Relaxed point defects in Al3In2Cu5O10 (C2/m)

Each is one defect in a periodic cell, named by the atoms that it adds and removes. Nearby atoms may have rearranged, and its site needn't be the most stable one. Unless it was free, the lattice is the bulk crystal's, which may come from another functional.

Al in place of one Cu atom (Al13Cu19In8O40, charge +2), loosely relaxed in r2SCAN:
80
Lattice="-4.3988 -7.5484 5.6953 4.3988 -7.5484 -5.6953 10.5447 0 -0.012" pbc="T T T"
O 5.986 -7.533 -4.671
O 11.269 -7.536 -4.692
Cu 6.163 -10.735 -2.857
Cu 11.419 -10.729 -2.855
Cu 3.518 -9.06 -2.852
Cu 8.799 -9.081 -2.857
Cu 11.419 -7.558 -2.866
Cu 8.791 -6.042 -2.856
Cu 6.124 -4.369 -2.851
Cu 11.445 -4.366 -2.861
Cu 6.158 -7.55 -2.846
Cu 3.52 -6.105 -2.85
O 3.594 -3.195 -1.162
O 5.975 -13.575 -1.009
O 11.256 -13.589 -1.009
O 3.594 -11.883 -0.998
O 8.907 -11.845 -0.973
O 6.243 -10.753 -1.002
O 0.958 -10.744 -0.982
O 8.634 -9.067 -0.994
O 3.342 -9.044 -1.009
O 1.045 -7.533 -1.028
O 6.311 -7.534 -1.02
O 3.365 -6.021 -1.018
O 8.626 -6.033 -1.014
O 0.998 -4.345 -1.018
O 6.231 -4.336 -1.019
O 8.894 -3.195 -1.016
O 5.993 -1.505 -1.014
O 11.272 -1.507 -1.017
In 7.899 -13.52 -0.057
Al 10.562 -12.109 -0.051
In 2.641 -13.526 -0.008
Al 5.256 -12.089 -0.009
Al 2.634 -10.54 -0.004
Al 7.877 -10.532 -0.02
In 5.263 -9.108 -0.017
In 10.546 -9.105 -0.019
Al 2.63 -7.554 0.001
Al 7.909 -7.54 -0.007
In -0.005 -5.977 0.006
In 5.282 -5.97 0.038
Al 2.618 -4.56 0.036
Al 7.925 -4.54 -0.009
Al 0.002 -2.991 -0.002
Al 5.307 -2.985 -0.001
In 2.634 -1.556 0.007
In 7.918 -1.56 -0.004
O -0.732 -13.572 1.013
O 4.556 -13.584 0.997
O 1.637 -11.895 1.012
O 6.951 -11.887 1.002
O 4.29 -10.746 0.998
O 1.913 -9.057 0.998
O 7.189 -9.056 0.994
O 9.505 -7.553 1.009
O 4.222 -7.538 1.01
O 1.926 -6.043 0.991
O 7.206 -6.028 0.992
O 4.273 -4.297 0.954
O 9.586 -4.336 0.981
O 1.677 -3.198 0.979
O 6.941 -3.205 0.986
O -0.706 -1.497 1.001
O 4.55 -1.522 0.975
O 9.583 -10.747 1.144
Al -0.911 -11.202 2.847
Cu 4.391 -10.707 2.838
Cu 1.791 -9.033 2.842
Cu 7.007 -9.039 2.834
Cu -0.885 -7.496 2.846
Cu 4.389 -7.54 2.837
Cu 1.747 -6.026 2.841
Cu 7.034 -6.024 2.838
Cu -0.883 -4.363 2.845
Cu 4.389 -4.299 2.838
O -0.724 -7.552 4.672
O 4.56 -7.538 4.664
Al 6.151 -7.553 5.674
Al 0.875 -7.541 5.684

Al in place of one Cu atom (Al13Cu19In8O40, charge +1, atomic moments summing to 0.7 μB), loosely relaxed in r2SCAN:
80
Lattice="-4.3988 -7.5484 5.6953 4.3988 -7.5484 -5.6953 10.5447 0 -0.012" pbc="T T T"
O 5.991 -7.537 -4.678
O 11.271 -7.538 -4.688
Cu 6.157 -10.727 -2.856
Cu 11.422 -10.726 -2.857
Cu 3.52 -9.055 -2.851
Cu 8.792 -9.068 -2.857
Cu 11.432 -7.543 -2.861
Cu 3.516 -6.064 -2.851
Cu 8.791 -6.035 -2.856
Cu 6.101 -4.366 -2.853
Cu 11.476 -4.366 -2.861
Cu 6.151 -7.545 -2.85
O 3.601 -3.168 -1.107
O 5.982 -13.58 -1.004
O 11.266 -13.59 -1.022
O 3.61 -11.886 -1.001
O 8.906 -11.853 -0.984
O 0.966 -10.746 -0.992
O 6.248 -10.747 -1.007
O 3.343 -9.05 -1.006
O 8.626 -9.056 -1.001
O 1.043 -7.535 -1.02
O 6.309 -7.536 -1.023
O 3.357 -6.046 -0.982
O 8.622 -6.033 -1.014
O 0.983 -4.348 -0.997
O 6.238 -4.338 -1.006
O 8.888 -3.196 -1.013
O 5.995 -1.501 -1.011
O 11.268 -1.509 -1.014
Al 5.277 -15.089 -0.008
In 2.643 -13.524 -0.009
In 7.908 -13.522 -0.041
Al 5.267 -12.089 -0.006
Al 10.562 -12.109 -0.044
Al 2.637 -10.546 -0.005
Al 7.888 -10.534 -0.016
In 5.265 -9.113 -0.018
In 10.548 -9.106 -0.024
Al 2.634 -7.552 0.005
Al 7.905 -7.54 -0.01
In 5.272 -5.972 0.024
In 10.537 -5.974 -0.005
Al 2.619 -4.561 0.028
Al 7.913 -4.54 -0.012
Al 5.292 -2.985 -0.006
Al 10.543 -2.998 -0.013
In 2.635 -1.557 0.011
In 7.915 -1.564 0.001
O -0.72 -13.598 0.976
O 4.558 -13.585 0.997
O 1.651 -11.899 0.992
O 6.94 -11.889 0.985
O 4.293 -10.748 0.995
O 1.916 -9.059 0.996
O 7.187 -9.053 0.992
O 4.229 -7.553 1.016
O 9.501 -7.549 1.007
O 1.916 -6.043 1.004
O 7.198 -6.033 0.987
O 4.274 -4.305 0.967
O 9.569 -4.338 0.984
O 1.669 -3.2 0.986
O 6.932 -3.2 0.988
O -0.707 -1.503 0.999
O 4.557 -1.51 0.982
O 9.581 -10.717 1.088
Al -0.904 -11.146 2.845
Cu 4.394 -10.712 2.838
Cu 7.01 -9.053 2.835
Cu 1.787 -9.049 2.842
Cu 4.387 -7.568 2.839
Cu -0.885 -7.493 2.846
Cu 1.739 -6.03 2.847
Cu 7.045 -6.029 2.831
Cu -0.884 -4.366 2.845
Cu 4.389 -4.307 2.839
O 4.553 -7.551 4.661
O -0.72 -7.547 4.673
Al 6.149 -7.552 5.671

In in place of one O atom (Al12Cu20In9O39, charge +1), loosely relaxed in r2SCAN:
80
Lattice="-4.3988 -7.5484 5.6953 4.3988 -7.5484 -5.6953 10.5447 0 -0.012" pbc="T T T"
O 11.308 -7.601 -4.721
In 5.578 -8.463 -3.109
Cu 6.224 -10.983 -2.896
Cu 11.427 -10.7 -2.906
Cu 3.103 -9.15 -2.929
Cu 8.81 -9.069 -2.871
Cu 11.425 -7.593 -2.887
Cu 3.594 -6.083 -2.894
Cu 11.406 -4.375 -2.874
Cu 6.054 -4.18 -2.863
Cu 9.17 -5.972 -2.836
Cu 6.872 -6.397 -2.642
O 6.02 -13.612 -1.058
O 0.953 -10.759 -1.057
O 3.381 -6.045 -1.054
O 5.946 -1.512 -1.052
O 0.773 -13.639 -0.981
O 8.896 -11.928 -1.031
O 6.259 -10.817 -1.026
O 3.28 -9.105 -1.042
O 8.62 -9.058 -1.026
O 1.016 -7.533 -1.045
O 6.359 -7.463 -1.016
O 8.669 -6.031 -1.018
O 0.964 -4.357 -1.024
O 6.249 -4.349 -1.023
O 3.612 -3.192 -1.043
O 8.903 -3.219 -1.047
O 11.268 -1.455 -1.028
O 3.55 -12.011 -0.945
Al 5.247 -12.126 -0.051
Al 10.556 -12.1 -0.065
In 5.266 -9.145 -0.089
Al 2.626 -7.569 -0.064
Al 2.648 -4.549 -0.075
In 7.872 -1.589 -0.135
In 2.671 -1.533 -0.079
In 7.882 -13.513 0.018
Al 2.621 -10.597 -0.042
Al 7.908 -10.564 -0.028
In 10.545 -9.134 -0.031
Al 7.926 -7.558 0.019
Al 7.928 -4.542 -0.01
Al 5.261 -2.998 -0.023
Al 10.544 -3.015 -0.046
In 0.018 -5.981 0.061
In 5.277 -5.976 0.065
In 2.604 -13.643 0.422
O -0.678 -13.663 0.944
O 4.222 -7.594 0.923
O 1.677 -3.204 0.924
O 6.935 -3.195 0.947
O 9.795 -1.469 0.88
O 4.747 -13.585 1.006
O 6.947 -11.883 0.987
O 1.576 -11.792 0.989
O 4.293 -10.751 0.952
O 9.547 -10.768 0.958
O 7.173 -9.061 0.958
O 1.901 -9.043 0.97
O 9.512 -7.565 1.02
O 1.959 -6.04 0.953
O 7.236 -6.018 0.999
O 4.287 -4.332 0.967
O 9.578 -4.321 1.004
O 4.568 -1.509 0.975
Cu 4.285 -7.564 2.736
Cu -0.898 -10.717 2.809
Cu 4.418 -10.73 2.794
Cu 1.71 -9.025 2.801
Cu 7.042 -9.045 2.805
Cu 1.807 -6.069 2.802
Cu 4.38 -4.386 2.819
Cu -0.888 -7.467 2.869
Cu 7.174 -6.028 2.86
Cu -0.939 -4.46 2.891
O 4.436 -7.516 4.544
O -0.72 -7.481 4.694
Al 5.994 -7.523 5.432
Al 0.894 -7.536 5.658

In in place of one O atom (Al12Cu20In9O39, charge +3), loosely relaxed in r2SCAN:
80
Lattice="-4.3988 -7.5484 5.6953 4.3988 -7.5484 -5.6953 10.5447 0 -0.012" pbc="T T T"
O 11.271 -7.598 -4.707
In 5.862 -8.249 -3.185
Cu 6.176 -10.84 -2.895
Cu 11.421 -10.739 -2.892
Cu 3.392 -9.113 -2.897
Cu 8.787 -9.085 -2.892
Cu 11.413 -7.585 -2.881
Cu 3.577 -6.086 -2.887
Cu 9.184 -5.987 -2.859
Cu 11.394 -4.353 -2.881
Cu 6.01 -4.109 -2.871
Cu 6.925 -6.162 -2.448
O 6.233 -10.756 -1.054
O 3.36 -9.094 -1.056
O 6.307 -7.553 -1.061
O 3.624 -3.254 -1.064
O 5.934 -1.52 -1.052
O 0.794 -13.678 -0.962
O 5.989 -13.603 -1.046
O 3.566 -11.977 -0.986
O 8.884 -11.945 -1.033
O 0.966 -10.777 -1.045
O 8.619 -9.066 -1.046
O 1.031 -7.551 -1.049
O 3.38 -6.067 -1.049
O 8.644 -6.044 -1.043
O 6.248 -4.366 -1.03
O 0.973 -4.344 -1.019
O 8.89 -3.208 -1.022
O 11.25 -1.455 -1.021
In 2.675 -1.608 -0.202
Al 5.248 -12.117 -0.062
Al 10.539 -12.106 -0.058
Al 2.625 -10.583 -0.053
Al 2.631 -7.568 -0.061
Al 2.645 -4.579 -0.058
In 7.86 -1.593 -0.088
In 7.866 -13.523 0.028
Al 7.912 -10.566 -0.047
In 10.547 -9.138 -0.033
Al 7.925 -7.583 0.005
In 0.02 -5.991 0.033
Al 7.923 -4.545 0.007
Al 5.256 -3.016 -0.015
Al 10.534 -3.026 -0.039
In 5.264 -9.157 0.051
In 5.259 -5.989 0.068
In 2.639 -13.556 0.237
O 9.549 -10.78 0.946
O -0.676 -13.671 0.953
O 4.65 -13.605 0.991
O 1.598 -11.86 0.988
O 6.912 -11.875 0.962
O 4.269 -10.789 0.971
O 1.924 -9.066 0.951
O 7.198 -9.068 0.967
O 4.208 -7.58 0.962
O 9.513 -7.565 1.003
O 7.213 -6.054 0.975
O 1.944 -6.04 0.965
O 4.273 -4.34 0.978
O 9.572 -4.342 0.994
O 1.664 -3.173 0.951
O 6.919 -3.211 0.961
O -0.698 -1.469 0.953
O 4.518 -1.518 0.952
Cu -0.91 -10.755 2.792
Cu 4.387 -10.754 2.818
Cu 1.735 -9.03 2.795
Cu 7.055 -9.036 2.814
Cu 4.262 -7.554 2.775
Cu 1.783 -6.056 2.812
Cu 4.377 -4.411 2.822
Cu -0.925 -7.459 2.855
Cu 7.161 -6.07 2.851
Cu -0.936 -4.471 2.862
O 4.422 -7.536 4.583
O -0.769 -7.482 4.698
Al 5.976 -7.54 5.455
Al 0.876 -7.555 5.655

In in place of one O atom (Al12Cu20In9O39, charge -1), loosely relaxed in r2SCAN:
80
Lattice="-4.3988 -7.5484 5.6953 4.3988 -7.5484 -5.6953 10.5447 0 -0.012" pbc="T T T"
O 11.324 -7.616 -4.721
In 5.651 -8.32 -3.263
Cu 3.165 -9.141 -2.955
Cu 6.158 -10.962 -2.917
Cu 11.421 -10.687 -2.908
Cu 8.815 -9.058 -2.865
Cu 11.415 -7.604 -2.88
Cu 3.654 -6.123 -2.887
Cu 11.383 -4.428 -2.895
Cu 9.178 -6.015 -2.805
Cu 5.983 -4.12 -2.842
Cu 6.825 -6.313 -2.531
O 6.041 -13.634 -1.056
O 6.277 -10.866 -1.052
O 0.933 -10.771 -1.068
O 3.219 -9.123 -1.067
O 0.927 -4.431 -1.056
O 8.858 -3.264 -1.062
O 11.16 -1.583 -1.132
O 5.942 -1.515 -1.053
O 8.909 -11.946 -1.026
O 8.626 -9.071 -1.016
O 0.989 -7.549 -1.032
O 3.373 -6.051 -1.039
O 8.678 -6.05 -0.968
O 6.203 -4.351 -0.987
O 3.554 -3.158 -1.005
O 0.803 -13.663 -0.947
O 3.552 -12.018 -0.934
O 6.386 -7.416 -0.906
In 5.261 -9.133 -0.284
Al 5.253 -12.135 -0.05
Al 10.568 -12.129 -0.056
Al 2.612 -7.589 -0.067
Al 2.614 -4.565 -0.083
Al 10.523 -3.066 -0.078
In 7.867 -1.609 -0.141
In 7.904 -13.544 0.017
Al 2.62 -10.609 -0.045
Al 7.901 -10.587 -0.029
In 10.539 -9.16 -0.019
Al 7.901 -4.557 0.004
Al 5.222 -2.988 -0.014
In 2.565 -1.486 0.016
Al 7.923 -7.57 0.068
In 0.008 -6.004 0.111
In 5.26 -5.987 0.133
In 2.609 -13.651 0.598
O -0.676 -13.693 0.934
O 4.317 -10.72 0.916
O 7.149 -9.107 0.919
O 4.214 -7.653 0.908
O 1.591 -3.367 0.92
O 9.771 -1.521 0.86
O 4.796 -13.587 1.017
O 6.956 -11.91 0.969
O 1.549 -11.744 0.984
O 9.53 -10.783 0.972
O 1.89 -9.048 0.971
O 1.958 -6.096 0.961
O 4.254 -4.335 0.98
O 9.539 -4.341 1.011
O 6.918 -3.197 0.951
O 4.608 -1.513 0.991
O 9.504 -7.603 1.067
O 7.244 -6.005 1.059
Cu 6.931 -9.174 2.738
Cu 4.288 -7.65 2.727
Cu -0.934 -10.706 2.835
Cu 4.409 -10.724 2.767
Cu 1.709 -9.029 2.803
Cu 1.825 -6.097 2.808
Cu 4.351 -4.378 2.829
Cu -0.896 -7.475 2.921
Cu 7.22 -6.015 2.91
Cu -0.961 -4.47 2.904
O 4.468 -7.54 4.541
O -0.718 -7.457 4.738
Al 6.057 -7.599 5.428
Al 0.884 -7.545 5.668

In in place of one O atom (Al12Cu20In9O39, charge -3), loosely relaxed in r2SCAN:
80
Lattice="-4.3988 -7.5484 5.6953 4.3988 -7.5484 -5.6953 10.5447 0 -0.012" pbc="T T T"
O 11.322 -7.607 -4.751
In 5.674 -8.232 -3.297
Cu 3.193 -9.109 -2.956
Cu 6.159 -10.886 -2.93
Cu 11.429 -10.665 -2.917
Cu 8.677 -9.021 -2.877
Cu 11.42 -7.611 -2.904
Cu 3.905 -6.283 -2.864
Cu 11.369 -4.453 -2.914
Cu 9.163 -6.059 -2.803
Cu 5.958 -4.104 -2.847
Cu 6.82 -6.259 -2.482
O 6.008 -13.638 -1.071
O 0.923 -10.768 -1.074
O 3.195 -9.141 -1.057
O 0.919 -4.45 -1.086
O 8.864 -3.299 -1.092
O 11.223 -1.57 -1.088
O 5.96 -1.519 -1.087
O 8.888 -11.871 -1.045
O 6.267 -10.887 -1.043
O 8.606 -9.048 -0.981
O 0.992 -7.552 -1.047
O 3.364 -6.044 -1.002
O 6.212 -4.364 -0.986
O 3.562 -3.16 -1.002
O 0.813 -13.644 -0.934
O 3.542 -12.022 -0.949
O 6.405 -7.381 -0.859
O 8.688 -6.067 -0.934
In 5.262 -9.125 -0.419
In 7.877 -1.613 -0.174
In 7.888 -13.53 -0.057
Al 10.538 -12.123 -0.06
Al 2.62 -10.619 -0.054
Al 2.616 -7.594 -0.078
Al 2.613 -4.58 -0.109
Al 10.529 -3.068 -0.099
Al 5.228 -12.125 -0.047
Al 7.883 -10.568 -0.008
In 10.521 -9.158 -0.04
Al 7.917 -4.562 0.008
Al 5.248 -3.001 -0.029
Al 7.921 -7.572 0.106
In 0.011 -6.006 0.12
In 5.248 -5.989 0.175
In 2.605 -1.532 0.163
In 2.572 -13.678 0.663
O 9.733 -1.583 0.828
O 9.769 -13.601 0.872
O 4.311 -10.705 0.902
O 7.119 -9.109 0.941
O 4.213 -7.693 0.897
O 1.574 -3.426 0.894
O 6.939 -3.207 0.939
O 4.783 -13.585 1.002
O 6.939 -11.911 0.962
O 1.54 -11.741 0.973
O 9.522 -10.765 0.98
O 1.869 -9.048 0.958
O 1.951 -6.118 0.962
O 4.256 -4.325 0.98
O 9.546 -4.343 1
O 4.702 -1.545 0.969
O 9.505 -7.606 1.101
O 7.253 -5.985 1.087
Cu 4.402 -10.738 2.746
Cu 4.343 -7.718 2.719
Cu -0.944 -10.71 2.842
Cu 6.948 -9.166 2.773
Cu 1.722 -9.034 2.782
Cu 1.788 -6.065 2.8
Cu 4.344 -4.279 2.822
Cu 7.226 -5.994 2.933
Cu -0.945 -4.454 2.892
Cu -0.921 -7.504 2.96
O 4.517 -7.552 4.528
O -0.741 -7.503 4.778
Al 6.086 -7.579 5.523
Al 0.877 -7.555 5.67

In in place of one O atom (Al12Cu20In9O39, charge +2, atomic moments summing to 0.9 μB), loosely relaxed in r2SCAN:
80
Lattice="-4.3988 -7.5484 5.6953 4.3988 -7.5484 -5.6953 10.5447 0 -0.012" pbc="T T T"
O 11.288 -7.605 -4.716
In 5.841 -8.341 -3.149
Cu 6.174 -10.916 -2.899
Cu 11.421 -10.718 -2.904
Cu 3.339 -9.104 -2.912
Cu 8.8 -9.081 -2.887
Cu 11.421 -7.592 -2.886
Cu 3.581 -6.083 -2.892
Cu 11.395 -4.367 -2.883
Cu 6.013 -4.113 -2.867
Cu 9.199 -5.985 -2.842
Cu 6.908 -6.226 -2.542
O 6.001 -13.609 -1.058
O 0.957 -10.763 -1.06
O 3.334 -9.096 -1.054
O 1.021 -7.544 -1.05
O 3.38 -6.06 -1.054
O 3.621 -3.234 -1.065
O 5.936 -1.516 -1.056
O 0.795 -13.664 -0.957
O 3.55 -12.003 -0.956
O 8.886 -11.939 -1.037
O 6.235 -10.783 -1.041
O 8.616 -9.062 -1.041
O 6.325 -7.515 -1.042
O 8.647 -6.042 -1.029
O 0.961 -4.357 -1.029
O 6.248 -4.364 -1.031
O 8.895 -3.218 -1.03
O 11.259 -1.455 -1.024
In 2.675 -1.588 -0.168
Al 5.242 -12.123 -0.058
Al 10.549 -12.105 -0.069
Al 2.621 -10.592 -0.055
Al 2.627 -7.569 -0.067
Al 2.642 -4.57 -0.072
In 7.868 -1.591 -0.109
In 7.871 -13.521 0.025
Al 7.906 -10.567 -0.043
In 5.261 -9.155 0
In 10.544 -9.135 -0.031
Al 7.923 -7.572 0.012
In 0.014 -5.991 0.047
Al 7.923 -4.547 0.003
Al 5.259 -3.01 -0.022
Al 10.537 -3.023 -0.039
In 5.265 -5.984 0.067
In 2.616 -13.594 0.395
O -0.682 -13.665 0.949
O 9.542 -10.773 0.943
O 4.212 -7.584 0.945
O 1.671 -3.206 0.925
O 9.823 -1.469 0.91
O 4.714 -13.594 1.001
O 6.929 -11.878 0.969
O 1.574 -11.799 0.986
O 4.275 -10.774 0.967
O 1.915 -9.05 0.953
O 7.185 -9.065 0.962
O 9.508 -7.566 1.019
O 1.949 -6.043 0.956
O 7.218 -6.04 0.991
O 4.276 -4.337 0.969
O 9.572 -4.337 1.005
O 6.924 -3.204 0.95
O 4.537 -1.517 0.957
Cu -0.911 -10.74 2.79
Cu 4.397 -10.75 2.811
Cu 1.725 -9.022 2.793
Cu 7.052 -9.041 2.81
Cu 4.269 -7.556 2.757
Cu 1.796 -6.062 2.803
Cu 4.371 -4.401 2.817
Cu -0.923 -7.451 2.876
Cu 7.179 -6.053 2.866
Cu -0.945 -4.481 2.885
O 4.427 -7.526 4.563
O -0.764 -7.47 4.716
Al 5.98 -7.531 5.448
Al 0.881 -7.544 5.654

In in place of one O atom (Al12Cu20In9O39, charge -2, atomic moments summing to 0.7 μB), loosely relaxed in r2SCAN:
80
Lattice="-4.3988 -7.5484 5.6953 4.3988 -7.5484 -5.6953 10.5447 0 -0.012" pbc="T T T"
O 11.325 -7.61 -4.736
In 5.665 -8.271 -3.299
Cu 3.175 -9.128 -2.957
Cu 6.156 -10.925 -2.923
Cu 11.425 -10.677 -2.913
Cu 8.769 -9.046 -2.869
Cu 11.415 -7.609 -2.889
Cu 3.752 -6.181 -2.878
Cu 11.377 -4.441 -2.905
Cu 9.168 -6.037 -2.802
Cu 5.968 -4.107 -2.845
Cu 6.823 -6.275 -2.505
O 6.026 -13.637 -1.06
O 0.927 -10.77 -1.071
O 3.202 -9.135 -1.06
O 0.924 -4.441 -1.072
O 8.862 -3.281 -1.077
O 11.193 -1.576 -1.113
O 5.952 -1.517 -1.068
O 8.899 -11.913 -1.034
O 6.274 -10.879 -1.048
O 8.619 -9.059 -1
O 0.988 -7.55 -1.036
O 3.37 -6.048 -1.019
O 6.21 -4.357 -0.988
O 3.556 -3.154 -1
O 0.805 -13.655 -0.943
O 3.546 -12.025 -0.94
O 6.397 -7.394 -0.884
O 8.689 -6.057 -0.949
In 5.261 -9.133 -0.357
In 7.873 -1.615 -0.155
Al 10.552 -12.125 -0.059
Al 2.613 -7.594 -0.072
Al 2.614 -4.571 -0.094
Al 10.527 -3.069 -0.088
In 7.901 -13.537 -0.017
Al 5.241 -12.13 -0.049
Al 2.62 -10.615 -0.049
Al 7.893 -10.577 -0.02
In 10.528 -9.161 -0.029
Al 7.909 -4.559 0.004
Al 5.236 -2.995 -0.022
Al 7.922 -7.569 0.084
In 0.012 -6.002 0.121
In 2.577 -1.504 0.108
In 5.255 -5.984 0.158
In 2.591 -13.666 0.629
O 9.746 -1.553 0.837
O 9.818 -13.65 0.896
O 4.316 -10.711 0.91
O 7.132 -9.107 0.926
O 4.215 -7.674 0.9
O 1.58 -3.399 0.909
O 6.929 -3.202 0.945
O 4.79 -13.586 1.013
O 6.95 -11.913 0.965
O 1.543 -11.742 0.978
O 9.524 -10.774 0.977
O 1.878 -9.048 0.966
O 1.958 -6.108 0.962
O 4.256 -4.329 0.981
O 9.542 -4.343 1.006
O 4.657 -1.53 0.98
O 9.504 -7.603 1.083
O 7.25 -5.994 1.072
Cu 4.317 -7.691 2.721
Cu -0.941 -10.706 2.841
Cu 4.413 -10.727 2.757
Cu 6.938 -9.17 2.752
Cu 1.711 -9.03 2.793
Cu 1.81 -6.082 2.806
Cu 4.349 -4.329 2.827
Cu -0.909 -7.496 2.941
Cu 7.226 -6.003 2.919
Cu -0.955 -4.462 2.899
O 4.491 -7.548 4.533
O -0.73 -7.485 4.759
Al 6.072 -7.593 5.469
Al 0.881 -7.551 5.669

In in place of one Cu atom (Al12Cu19In9O40, charge +2), loosely relaxed in r2SCAN:
80
Lattice="-4.3988 -7.5484 5.6953 4.3988 -7.5484 -5.6953 10.5447 0 -0.012" pbc="T T T"
Al 4.4 -7.547 -5.686
O 11.279 -7.564 -4.725
O 5.973 -7.513 -4.632
Cu 11.457 -10.764 -2.882
Cu 3.52 -9.073 -2.851
Cu 8.793 -9.038 -2.856
Cu 11.457 -7.519 -2.905
Cu 8.787 -6.071 -2.856
Cu 11.408 -4.388 -2.866
Cu 6.119 -10.762 -2.833
Cu 6.126 -7.523 -2.805
Cu 3.523 -6.079 -2.85
Cu 6.17 -4.402 -2.847
O 1.061 -7.509 -1.068
O 5.977 -13.599 -1.022
O 11.272 -13.604 -1.006
O 3.614 -11.915 -1.002
O 8.889 -11.899 -1.017
O 0.998 -10.797 -1.029
O 6.238 -10.756 -0.994
O 3.335 -9.066 -0.999
O 8.579 -9.052 -1.02
O 6.302 -7.562 -0.984
O 8.622 -6.061 -1.006
O 3.363 -6.033 -1.005
O 6.245 -4.357 -1.006
O 0.992 -4.341 -1.015
O 3.605 -3.168 -0.953
O 8.902 -3.215 -1.017
O 0.774 -1.514 -0.975
O 5.975 -1.523 -1.047
In 10.555 -9.114 -0.233
In 2.636 -13.525 0.017
In 7.912 -13.536 -0.025
Al 0.009 -12.115 -0.009
Al 5.268 -12.108 -0.005
Al 2.631 -10.564 -0.007
Al 7.886 -10.565 -0.047
In 5.255 -9.131 0.001
Al 7.903 -7.551 0.002
Al 2.634 -7.547 -0.015
In 5.27 -5.986 0.015
In 10.546 -5.978 -0.032
Al 2.629 -4.566 0.002
Al 7.913 -4.56 -0.013
Al 0.006 -3.015 0.003
Al 5.294 -3.017 0.022
In 7.923 -1.582 -0.023
In 2.628 -1.567 0.217
O 9.572 -10.722 0.93
O -0.723 -13.583 0.999
O 4.559 -13.611 0.99
O 1.644 -11.89 1.009
O 6.938 -11.904 0.988
O 4.281 -10.765 0.999
O 1.861 -9.063 0.968
O 7.205 -9.076 1.029
O 4.213 -7.565 1.023
O 9.536 -7.592 1.002
O 1.911 -6.056 0.991
O 7.207 -6.056 1.008
O 4.29 -4.351 0.993
O 9.567 -4.369 0.985
O 1.638 -3.25 1.021
O 6.943 -3.21 0.974
O -0.701 -1.519 0.993
O 4.604 -1.507 1.003
Cu 4.397 -10.755 2.838
In -0.911 -10.05 2.842
Cu 1.714 -9.07 2.805
Cu 4.387 -7.549 2.839
Cu -0.871 -7.426 2.846
Cu 1.745 -6.025 2.833
Cu 7.048 -6.032 2.849
Cu -0.887 -4.407 2.846
Cu 4.378 -4.372 2.838
Cu 7.052 -9.079 2.87
O -0.748 -7.59 4.68
O 4.568 -7.562 4.655
Al 0.884 -7.552 5.677

In in place of one Cu atom (Al12Cu19In9O40, charge +1, atomic moments summing to 0.9 μB), loosely relaxed in r2SCAN:
80
Lattice="-4.3988 -7.5484 5.6953 4.3988 -7.5484 -5.6953 10.5447 0 -0.012" pbc="T T T"
Al 4.398 -7.553 -5.688
O 11.276 -7.561 -4.714
O 5.973 -7.527 -4.639
Cu 11.461 -10.762 -2.878
Cu 3.516 -9.071 -2.851
Cu 8.791 -9.046 -2.857
Cu 11.46 -7.524 -2.895
Cu 8.791 -6.045 -2.855
Cu 11.404 -4.384 -2.865
Cu 6.12 -10.762 -2.837
Cu 6.124 -7.523 -2.817
Cu 3.522 -6.092 -2.85
Cu 6.176 -4.394 -2.848
O 1.062 -7.524 -1.06
O 5.978 -13.6 -1.017
O 11.269 -13.603 -1.006
O 3.617 -11.913 -1
O 8.875 -11.927 -1.032
O 1.004 -10.79 -1.028
O 6.242 -10.761 -0.999
O 3.348 -9.067 -1.003
O 8.587 -9.053 -1.026
O 6.305 -7.556 -0.998
O 3.361 -6.045 -1.003
O 8.614 -6.044 -1.015
O 6.247 -4.356 -1.004
O 0.989 -4.34 -1.011
O 8.896 -3.212 -1.014
O 5.979 -1.521 -1.023
O 11.293 -1.511 -0.983
O 3.61 -3.204 -0.907
In 10.553 -9.116 -0.181
Al 7.899 -10.57 -0.051
In 2.636 -13.524 0.03
In 7.909 -13.539 -0.018
Al 5.271 -12.106 -0.004
Al 10.547 -12.114 -0.027
Al 2.635 -10.56 -0.008
In 5.265 -9.132 -0.004
Al 2.637 -7.554 -0.012
Al 7.906 -7.549 -0.007
In 5.273 -5.99 0.006
In 10.547 -5.975 -0.044
Al 2.636 -4.565 0.009
Al 7.911 -4.558 -0.013
Al 0.001 -3.011 0.004
Al 5.282 -3.022 0.029
In 7.915 -1.584 -0.021
In 2.629 -1.567 0.163
O 9.574 -10.755 0.887
O -0.723 -13.594 0.998
O 4.57 -13.595 1
O 1.648 -11.89 1.006
O 6.937 -11.903 0.986
O 4.286 -10.762 0.996
O 1.885 -9.063 0.967
O 7.199 -9.072 1.002
O 4.22 -7.568 1.018
O 9.529 -7.556 0.973
O 1.914 -6.056 0.989
O 7.205 -6.054 1.002
O 4.304 -4.38 1.013
O 9.565 -4.365 0.983
O 1.633 -3.242 1.02
O 6.939 -3.214 0.979
O -0.715 -1.519 0.997
O 4.595 -1.508 1.008
Cu 4.395 -10.743 2.838
In -0.913 -10.011 2.844
Cu 1.727 -9.068 2.817
Cu 4.391 -7.562 2.838
Cu -0.873 -7.375 2.846
Cu 1.733 -6.036 2.834
Cu 7.052 -6.036 2.846
Cu -0.885 -4.416 2.845
Cu 4.385 -4.414 2.838
Cu 7.036 -9.074 2.858
O -0.744 -7.552 4.707
O 4.562 -7.564 4.659
Al 0.877 -7.55 5.686
